Relaxed structures: 4H SiC(11-20) on P42/nmc ZrO2(001)

1 cell of SiC(11-20) on 4 of ZrO2(001), with [1-100] along [110]; the film is strained by +1.1% and −4.5% in the plane and +1.1% along its normal. The learned potential PET-MAD placed the film on the substrate, for up to three pairs of terminations. DFT then relaxed up to 6 Å on each side of the interface, with the rest of the substrate held and the rest of the film rigid, and the same atoms of each slab alone.

The strained slab of 4H SiC(11-20) alone (48 C and 48 Si atoms), relaxed in r2SCAN+rVV10:
96
Lattice="3.5958 3.5958 0 -7.1917 7.1917 0 0 0 30.24" pbc="T T F"
C 1.559 2.401 6.508
C -2.039 5.995 6.508
C 0.969 5.449 6.593
C -5.088 6.585 6.592
Si 0.456 3.766 6.754
Si -0.383 6.556 6.786
Si -3.405 7.098 6.753
Si -6.194 7.936 6.786
C -0.254 0.583 8.122
Si -1.552 1.954 8.091
C -0.792 3.623 8.107
C -3.817 4.211 8.121
Si -2.134 4.958 8.056
Si -5.188 5.509 8.091
C -3.261 8.345 8.107
Si -4.596 9.687 8.057
C 1.578 2.379 9.667
Si 0.26 3.737 9.689
C 1.024 5.417 9.681
C -2.017 5.975 9.666
C -5.056 6.529 9.681
Si -0.337 6.741 9.691
Si -3.376 7.293 9.688
Si -6.38 7.891 9.692
C -0.229 0.582 11.238
Si -1.549 1.937 11.235
C -0.784 3.613 11.233
C -3.817 4.186 11.237
Si -2.137 4.946 11.226
Si -5.172 5.506 11.234
C -3.252 8.337 11.232
Si -4.585 9.691 11.227
C 1.574 2.383 12.789
Si 0.249 3.732 12.789
C 1.013 5.408 12.789
C -2.022 5.979 12.786
C -5.048 6.539 12.788
Si -0.34 6.738 12.786
Si -3.37 7.305 12.788
Si -6.377 7.893 12.789
C -0.224 0.585 14.344
Si -1.549 1.935 14.343
C -0.785 3.611 14.343
C -3.82 4.181 14.341
Si -2.138 4.94 14.341
Si -5.168 5.507 14.342
C -3.25 8.337 14.342
Si -4.579 9.691 14.343
C 1.574 2.383 15.898
Si 0.249 3.732 15.898
C 1.013 5.408 15.898
C -2.022 5.979 15.896
C -5.048 6.539 15.897
Si -0.34 6.738 15.895
Si -3.37 7.305 15.897
Si -6.377 7.893 15.898
Si -2.138 4.94 17.45
C -0.224 0.585 17.453
Si -1.549 1.935 17.452
C -0.785 3.611 17.452
C -3.82 4.181 17.45
Si -5.168 5.507 17.451
C -3.25 8.337 17.451
Si -4.579 9.691 17.453
C 1.568 2.381 19.001
Si 0.252 3.736 19.003
C 1.016 5.414 19.005
C -2.019 5.985 18.999
C -5.052 6.538 19.003
Si -0.335 6.743 19.008
Si -3.373 7.301 19.003
Si -6.382 7.89 19.009
Si -1.536 1.943 20.544
Si -2.129 4.946 20.539
Si -5.178 5.494 20.543
Si -4.583 9.684 20.541
C -0.225 0.581 20.569
C -0.77 3.623 20.559
C -3.814 4.183 20.568
C -3.262 8.323 20.559
C 1.541 2.374 22.119
Si 0.258 3.755 22.146
C 1.01 5.425 22.121
C -2.011 6.013 22.117
C -5.063 6.544 22.121
Si -3.393 7.295 22.146
Si -0.329 6.756 22.166
Si -6.394 7.884 22.167
Si -2.171 4.746 23.439
Si -4.384 9.726 23.442
Si -1.324 1.97 23.463
Si -5.203 5.28 23.459
C -0.814 3.649 23.635
C -3.287 8.37 23.632
C -0.255 0.592 23.706
C -3.823 4.212 23.704
